Relaxed structures: Zn0.8125Cd0.1875Te/CdS0.625Se0.125Te0.25 on ZnTe(110)

Each layer is strained to the substrate's lattice, and an alloy is one quasirandom cell.

Bulk Zn0.8125Cd0.1875Te, strained in its (110) plane (3 Cd, 16 Te and 13 Zn atoms), relaxed in r2SCAN+rVV10:
32
Lattice="8.6083 0 0 0 12.174 0 0 0 8.8144" pbc="T T T"
Te 2.136 4.576 1.103
Zn 0.025 6.126 1.114
Zn 4.274 6.126 1.12
Te 2.137 10.637 1.118
Te 6.468 10.664 1.105
Zn 0.015 12.159 1.115
Zn 4.285 12.152 1.126
Te 6.462 4.674 1.199
Te 4.307 1.603 3.199
Te 4.297 7.714 3.207
Te 0.003 1.475 3.29
Zn 6.503 3.047 3.255
Zn 2.109 3.053 3.27
Te 0.018 7.592 3.297
Zn 2.115 9.145 3.277
Zn 6.504 9.142 3.269
Te 6.546 4.557 5.396
Cd 4.303 0.008 5.482
Te 2.059 4.458 5.515
Zn 0.028 6.118 5.496
Cd 4.271 6.142 5.501
Te 2.072 10.527 5.507
Te 6.553 10.548 5.509
Zn 0.023 12.148 5.483
Te 0.081 1.391 7.712
Cd 6.487 3.077 7.743
Te 0.001 7.568 7.722
Te 4.204 1.51 7.819
Zn 2.099 3.051 7.754
Te 4.304 7.689 7.818
Zn 2.11 9.137 7.755
Zn 6.5 9.142 7.752

Bulk CdS0.625Se0.125Te0.25, strained in its (110) plane (16 Cd, 10 S, 2 Se and 4 Te atoms), relaxed in r2SCAN+rVV10:
32
Lattice="8.6083 0 0 0 12.174 0 0 0 8.5223" pbc="T T T"
Cd 0.069 0.121 1.079
S 2.118 4.507 1.133
S 6.494 4.491 1.133
S 2.106 10.718 1.143
Cd 4.301 5.841 1.154
Cd 0.008 5.935 1.222
Se 6.501 10.743 1.171
Cd 4.237 12.13 1.226
Cd 6.528 8.921 3.113
S 0.033 1.591 3.178
S 4.277 1.607 3.169
Cd 2.149 3.01 3.188
Cd 6.467 2.954 3.196
S 0.054 7.55 3.179
Se 4.255 7.552 3.18
Cd 2.076 9.137 3.191
Cd 4.144 0.04 5.159
Cd 4.31 5.865 5.232
Cd 0 5.959 5.163
S 2.095 10.715 5.246
Te 6.494 10.727 5.245
Cd 0.14 0.205 5.323
S 2.118 4.512 5.256
S 6.495 4.495 5.255
S 0.038 1.596 7.479
Te 4.282 1.592 7.475
Cd 2.012 3.216 7.461
Cd 6.611 3.155 7.453
Te 0.048 7.546 7.466
Te 4.245 7.545 7.467
Cd 2.145 9.412 7.456
Cd 6.448 9.218 7.564

A superlattice of the two layers (38 Cd, 20 S, 4 Se, 40 Te and 26 Zn atoms), relaxed in r2SCAN:
128
Lattice="8.6083 0 0 0 12.174 0 0 0 34.6734" pbc="T T T"
Zn 0.02 0.264 0.99
Te 6.485 4.665 1.144
Te 2.116 10.841 1.132
Zn 4.291 0.129 1.184
Zn 4.286 6.125 1.187
Zn 0.016 6.177 1.23
Te 6.498 10.877 1.246
Te 2.124 4.645 1.261
Te 4.309 7.845 3.175
Te 0.002 1.578 3.313
Te 4.309 1.724 3.264
Zn 6.513 3.155 3.282
Te 0.004 7.714 3.343
Zn 2.103 9.272 3.259
Zn 6.51 9.292 3.348
Zn 2.1 3.135 3.404
Te 6.541 4.684 5.412
Zn 0.026 0.066 5.505
Cd 4.299 0.105 5.526
Zn 0.028 6.233 5.535
Cd 4.273 6.292 5.491
Te 2.074 10.616 5.528
Te 2.068 4.59 5.596
Te 6.552 10.654 5.594
Te 0.083 1.506 7.73
Zn 2.102 3.163 7.821
Cd 6.488 3.199 7.77
Te 0.006 7.675 7.765
Te 4.309 7.791 7.846
Zn 2.118 9.244 7.796
Zn 6.503 9.242 7.824
Te 4.207 1.623 7.854
Zn 0.02 0.105 9.952
Zn 4.285 0.087 9.969
Te 2.139 4.682 9.981
Zn 0.027 6.23 9.965
Zn 4.278 6.228 9.962
Te 2.138 10.747 9.98
Te 6.473 10.782 9.963
Te 6.467 4.773 10.072
Te 4.31 1.713 12.041
Te 4.302 7.829 12.037
Te 0.007 1.591 12.13
Te 0.026 7.713 12.13
Zn 6.507 9.253 12.116
Zn 2.117 3.16 12.152
Zn 6.504 3.161 12.157
Zn 2.127 9.271 12.167
Zn 0.03 0.084 14.307
Cd 4.3 0.132 14.325
Te 6.547 4.657 14.316
Zn 0.031 6.224 14.3
Cd 4.27 6.258 14.318
Te 6.552 10.668 14.341
Te 2.061 4.565 14.387
Te 2.077 10.631 14.422
Te 0.092 1.49 16.539
Te 0.006 7.666 16.514
Zn 2.095 3.169 16.647
Te 4.295 7.796 16.637
Zn 6.501 9.238 16.556
Te 4.208 1.634 16.657
Cd 6.507 3.193 16.704
Zn 2.102 9.264 16.723
S 2.12 4.44 18.61
Se 6.475 10.538 18.628
Cd 0.017 5.909 18.705
Cd 4.265 5.859 18.681
S 2.124 10.495 18.726
Cd 0.067 12.024 18.823
Cd 4.229 11.971 18.773
S 6.462 4.534 18.857
Cd 6.506 8.78 20.636
S 4.266 1.474 20.719
Cd 2.151 2.92 20.687
S 0.033 1.483 20.791
Cd 6.449 2.838 20.799
S 0.05 7.429 20.752
Se 4.238 7.425 20.818
Cd 2.079 8.997 20.83
Cd 8.604 5.836 22.738
Cd 4.149 12.11 22.739
S 2.113 4.375 22.804
Cd 4.309 5.722 22.849
S 2.089 10.621 22.839
Te 6.498 10.612 22.766
S 6.496 4.365 22.868
Cd 0.129 0.109 22.951
Cd 2.019 3.102 25.031
Te 0.044 7.431 25.041
Cd 2.145 9.293 25.029
S 0.038 1.484 25.105
Te 4.282 1.47 25.064
Cd 6.607 3.036 25.061
Te 4.247 7.431 25.064
Cd 6.447 9.117 25.104
S 2.118 4.397 27.232
S 6.493 4.391 27.243
S 2.108 10.602 27.233
Cd 0.065 12.17 27.219
Cd 4.3 5.742 27.285
Cd 0.009 5.836 27.335
Se 6.499 10.611 27.265
Cd 4.241 12.013 27.343
Cd 6.523 8.804 29.226
S 0.032 1.471 29.319
S 4.276 1.492 29.289
Cd 6.468 2.833 29.281
Cd 2.144 2.902 29.29
S 0.051 7.428 29.316
Se 4.253 7.43 29.329
Cd 2.076 9.008 29.262
S 6.502 4.393 31.323
Cd 0.002 5.864 31.337
S 2.093 10.628 31.281
Cd 4.158 12.101 31.29
S 2.113 4.399 31.37
Cd 4.312 5.742 31.393
Te 6.495 10.602 31.372
Cd 0.125 0.09 31.48
Cd 2.16 9.296 33.445
Cd 6.604 3.048 33.497
Te 4.289 1.481 33.612
Cd 2.022 3.108 33.578
Te 4.254 7.447 33.614
Te 0.042 7.477 33.636
S 0.031 1.489 33.651
Cd 6.438 9.145 33.736
